Relaxed structures: Cmcm TiSi2(021) on P-3m1 Ag2F(01-11)

5 cells of TiSi2(021) on 7 of Ag2F(01-11), with [1-12] along [10-1-1]; the film is strained by −0.1% and −3.0% in the plane and +0.7% along its normal. The learned potential PET-MAD placed the film on the substrate, for up to three pairs of terminations. DFT then relaxed up to 6 Å on each side of the interface, with the rest of the substrate held and the rest of the film rigid, and the same atoms of each slab alone.

The interface (70 Ag, 35 F, 80 Si and 40 Ti atoms), relaxed in r2SCAN+rVV10:
225
Lattice="4.4547 6.2661 0 -11.8792 12.5322 0 0 0 38.4" pbc="T T F"
F -2.966 4.149 7.55
F 0.004 4.149 7.55
F -7.42 10.415 7.55
F -4.451 10.415 7.55
F -1.481 10.415 7.55
F -8.905 16.681 7.55
F -5.935 16.681 7.55
Ag -4.455 6.084 7.698
Ag -1.485 6.084 7.698
Ag 1.485 6.084 7.698
Ag -2.97 12.35 7.698
Ag -8.909 12.35 7.698
Ag -5.939 12.35 7.698
Ag -7.424 18.616 7.698
Ag -1.491 2.232 7.775
Ag 1.479 2.231 7.775
Ag -5.946 8.498 7.775
Ag -2.976 8.498 7.775
Ag -0.006 8.498 7.775
Ag -7.431 14.764 7.775
Ag -4.461 14.764 7.775
Ag -2.969 5.103 10.011
Ag 0 5.103 10.011
Ag 2.97 5.103 10.011
Ag -10.394 11.369 10.011
Ag -7.424 11.369 10.011
Ag -4.454 11.369 10.011
Ag -1.485 11.369 10.011
Ag -0.006 1.238 10.132
F -1.48 3.204 10.098
F 1.49 3.204 10.098
Ag -4.461 7.504 10.132
Ag -1.491 7.504 10.132
Ag 1.479 7.504 10.132
F -8.905 9.47 10.098
F -5.935 9.47 10.098
F -2.965 9.47 10.098
F 0.005 9.47 10.098
Ag -8.915 13.77 10.132
Ag -5.946 13.77 10.132
Ag -2.976 13.77 10.132
F -7.42 15.736 10.098
F 0 2.111 12.422
Ag -1.485 4.062 12.36
Ag 1.485 4.062 12.36
F -7.425 8.377 12.422
F -4.455 8.377 12.422
F -1.485 8.377 12.422
F 1.485 8.377 12.422
Ag -8.909 10.328 12.36
Ag -5.94 10.328 12.36
Ag -2.97 10.328 12.36
Ag 0 10.328 12.36
F -8.909 14.643 12.422
F -5.94 14.643 12.422
Ag -7.425 16.594 12.36
Ag -5.94 6.427 12.484
Ag -2.97 6.427 12.484
Ag 0 6.427 12.484
Ag 2.97 6.427 12.484
Ag -10.394 12.693 12.484
Ag -7.425 12.693 12.484
Ag -4.455 12.693 12.484
Ag -8.931 15.516 14.607
Ag -0.135 2.981 14.662
Ag -1.476 9.24 14.724
F -10.478 13.678 14.732
F -7.35 13.688 14.679
Ag 1.319 5.334 14.802
Ag -4.435 5.396 14.827
Ag -1.542 5.378 14.797
F 2.851 7.228 14.806
Ag -7.349 9.288 14.797
Ag -4.367 9.307 14.78
Ag 1.403 9.275 14.783
Ag -8.862 11.612 14.751
Ag -5.909 11.68 14.804
Ag -2.876 11.688 14.77
F -4.287 13.622 14.807
Ag -5.882 15.509 14.791
Ag -7.332 17.887 14.768
F -2.919 7.341 14.866
F -5.824 7.355 14.984
F -0.024 7.275 15.332
F -8.754 12.776 16.739
Ag 3.031 4.457 16.795
Ag 2.771 7.909 17.003
F -5.745 12.826 16.963
Ag -10.938 13.441 17.022
Ag -1.456 10.639 17.066
Ag -4.308 11.028 17.088
Ag -5.793 8.799 17.171
Ag -7.506 14.567 17.248
Ag -4.418 14.776 17.221
Ag -5.968 17.04 17.222
Ag 0.376 3.581 17.261
Ag -7.441 10.925 17.303
F -1.189 5.465 17.355
F -4.157 6.241 17.404
Ag -3.179 3.85 17.471
Ag -0.5 7.977 17.513
F -2.596 12.95 17.516
F 1.3 6.226 17.893
Ag -3.123 8.747 18.044
Si -9.61 15.521 18.718
F 3.374 5.443 18.846
Si -7.118 7.548 19.041
Si -0.848 5.323 19.055
Si -3.94 6.492 19.068
Si -6.065 15.348 19.136
Si -1.886 2.412 19.391
Si -0.734 9.744 19.45
Si -7.238 12.203 19.498
Si -10.53 13.472 19.488
Si -3.948 11.02 19.568
Ti 1.64 6.137 19.895
Ti -8.175 9.846 20.077
Ti -1.696 7.379 20.225
Ti -4.97 8.617 20.193
Ti -7.045 17.481 20.192
Ti 0.363 3.312 20.441
Ti -4.926 13.28 20.437
Ti -2.884 4.531 20.496
Ti -1.626 11.975 20.526
Ti -8.146 14.461 20.461
Si 0.652 8.385 20.9
Si -0.574 0.979 21.01
Si -2.63 9.639 21.012
Si -5.894 10.893 20.974
Si -9.147 12.137 20.982
Si 2.686 4.238 21.296
Si -0.498 5.581 21.427
Si -7.082 8.032 21.424
Si -5.861 15.602 21.441
Si -3.809 6.799 21.476
Si -1.362 3.564 22.271
Si -0.176 11.013 22.289
Si -3.453 12.271 22.269
Si -6.684 13.543 22.275
Si -9.984 14.797 22.257
Si 1.932 6.971 22.58
Si -1.304 8.232 22.639
Si -4.592 9.479 22.645
Si -7.847 10.728 22.629
Si -11.126 12.019 22.619
Ti 0.994 4.63 23.292
Ti -2.275 5.893 23.319
Ti -5.557 7.141 23.309
Ti -4.359 14.658 23.297
Ti -7.634 15.918 23.278
Ti -0.229 1.702 23.573
Ti 0.98 9.192 23.567
Ti -2.297 10.456 23.593
Ti -5.566 11.706 23.582
Ti -8.817 12.96 23.57
Si 3.278 5.616 24.185
Si 0.021 6.865 24.206
Si -3.251 8.118 24.212
Si -6.525 9.371 24.212
Si -9.791 10.631 24.202
Si -1.135 4.04 24.598
Si -4.402 5.293 24.598
Si -3.214 12.812 24.598
Si -6.481 14.066 24.598
Si -9.748 15.319 24.598
Si 2.478 8.282 25.447
Si -0.789 9.536 25.447
Si -4.056 10.789 25.447
Si -7.322 12.042 25.447
Si -10.589 13.295 25.447
Si 1.333 5.466 25.81
Si -1.933 6.719 25.81
Si -5.2 7.973 25.81
Si -8.467 9.226 25.81
Si -7.279 16.745 25.81
Ti 0.383 3.137 26.432
Ti -2.884 4.39 26.432
Ti -1.696 11.91 26.432
Ti -4.963 13.163 26.432
Ti -8.229 14.416 26.432
Ti 3.614 6.435 26.706
Ti 0.347 7.688 26.706
Ti -2.919 8.941 26.706
Ti -6.186 10.194 26.706
Ti -9.453 11.448 26.706
Si 2.67 4.11 27.382
Si -0.597 5.364 27.382
Si -3.864 6.617 27.382
Si -7.131 7.87 27.382
Si -5.943 15.39 27.382
Si -1.724 2.608 27.777
Si -0.537 10.127 27.777
Si -3.803 11.38 27.777
Si -7.07 12.634 27.777
Si -10.337 13.887 27.777
Si 1.884 6.828 28.577
Si -1.383 8.082 28.577
Si -4.65 9.335 28.577
Si -7.916 10.588 28.577
Si -11.183 11.841 28.577
Si 0.719 3.938 29.009
Si -2.548 5.191 29.009
Si -5.815 6.444 29.009
Si -4.627 13.964 29.009
Si -7.894 15.217 29.009
Ti -0.256 1.595 29.591
Ti 0.932 9.115 29.591
Ti -2.334 10.368 29.591
Ti -5.601 11.621 29.591
Ti -8.868 12.874 29.591
Ti 3.012 4.953 29.853
Ti -0.255 6.207 29.853
Ti -3.522 7.46 29.853
Ti -6.788 8.713 29.853
Ti -5.601 16.232 29.853
Si -1.18 3.891 30.539
Si -4.447 5.144 30.539
Si -3.259 12.664 30.539
Si -6.526 13.917 30.539
Si -9.793 15.17 30.539
Si 1.972 7.062 30.899
Si -1.295 8.315 30.899
Si -4.562 9.569 30.899
Si -7.829 10.822 30.899
Si -11.095 12.075 30.899

The strained slab of Cmcm TiSi2(021) alone (80 Si and 40 Ti atoms), relaxed in r2SCAN+rVV10:
120
Lattice="4.4547 6.2661 0 -11.8792 12.5322 0 0 0 25.6" pbc="T T F"
Si 2.652 4.039 6.924
Si -0.615 5.292 6.924
Si -3.881 6.545 6.924
Si -7.148 7.799 6.924
Si -5.96 15.318 6.924
Si -1.914 2.233 7.213
Si -0.726 9.752 7.213
Si -3.993 11.006 7.213
Si -7.259 12.259 7.213
Si -10.526 13.512 7.213
Ti 1.617 6.179 7.929
Ti -1.65 7.432 7.929
Ti -4.917 8.685 7.929
Ti -8.184 9.938 7.929
Ti -6.996 17.458 7.929
Ti 0.465 3.282 8.233
Ti -2.802 4.535 8.233
Ti -1.614 12.054 8.233
Ti -4.88 13.307 8.233
Ti -8.147 14.561 8.233
Si -0.53 0.936 8.738
Si 0.658 8.456 8.738
Si -2.609 9.709 8.738
Si -5.876 10.962 8.738
Si -9.143 12.215 8.738
Si 2.754 4.299 9.226
Si -0.513 5.553 9.226
Si -3.78 6.806 9.226
Si -7.046 8.059 9.226
Si -5.859 15.578 9.226
Si -1.349 3.502 10.029
Si -0.161 11.021 10.029
Si -3.427 12.274 10.029
Si -6.694 13.527 10.029
Si -9.961 14.781 10.029
Si 1.975 7.022 10.403
Si -1.291 8.275 10.403
Si -4.558 9.528 10.403
Si -7.825 10.781 10.403
Si -11.092 12.035 10.403
Ti 1.016 4.669 11.08
Ti -2.251 5.922 11.08
Ti -5.518 7.175 11.08
Ti -4.33 14.694 11.08
Ti -7.597 15.948 11.08
Ti -0.187 1.717 11.378
Ti 1.001 9.236 11.378
Ti -2.266 10.49 11.378
Ti -5.532 11.743 11.378
Ti -8.799 12.996 11.378
Si 3.31 5.651 11.987
Si 0.043 6.904 11.987
Si -3.224 8.157 11.987
Si -6.49 9.41 11.987
Si -9.757 10.664 11.987
Si -1.108 4.068 12.378
Si -4.375 5.322 12.378
Si -3.187 12.841 12.378
Si -6.454 14.094 12.378
Si -9.72 15.347 12.378
Si 2.505 8.311 13.227
Si -0.761 9.564 13.227
Si -4.028 10.817 13.227
Si -7.295 12.071 13.227
Si -10.562 13.324 13.227
Si 1.361 5.495 13.589
Si -1.906 6.748 13.589
Si -5.173 8.001 13.589
Si -8.439 9.254 13.589
Si -7.251 16.774 13.589
Ti 0.41 3.165 14.211
Ti -2.856 4.419 14.211
Ti -1.668 11.938 14.211
Ti -4.935 13.191 14.211
Ti -8.202 14.445 14.211
Ti 3.642 6.463 14.485
Ti 0.375 7.716 14.485
Ti -2.892 8.97 14.485
Ti -6.159 10.223 14.485
Ti -9.425 11.476 14.485
Si 2.697 4.139 15.161
Si -0.57 5.392 15.161
Si -3.836 6.646 15.161
Si -7.103 7.899 15.161
Si -5.915 15.418 15.161
Si -1.697 2.636 15.556
Si -0.509 10.155 15.556
Si -3.776 11.409 15.556
Si -7.042 12.662 15.556
Si -10.309 13.915 15.556
Si 1.912 6.857 16.357
Si -1.355 8.11 16.357
Si -4.622 9.363 16.357
Si -7.889 10.617 16.357
Si -11.155 11.87 16.357
Si 0.746 3.966 16.789
Si -2.521 5.219 16.789
Si -5.787 6.473 16.789
Si -4.599 13.992 16.789
Si -7.866 15.245 16.789
Ti -0.228 1.624 17.37
Ti 0.96 9.143 17.37
Ti -2.307 10.396 17.37
Ti -5.574 11.65 17.37
Ti -8.84 12.903 17.37
Ti 3.04 4.982 17.633
Ti -0.227 6.235 17.633
Ti -3.494 7.488 17.633
Ti -6.761 8.742 17.633
Ti -5.573 16.261 17.633
Si -1.153 3.92 18.319
Si -4.419 5.173 18.319
Si -3.231 12.692 18.319
Si -6.498 13.945 18.319
Si -9.765 15.199 18.319
Si 1.999 7.091 18.678
Si -1.267 8.344 18.678
Si -4.534 9.597 18.678
Si -7.801 10.85 18.678
Si -11.068 12.104 18.678
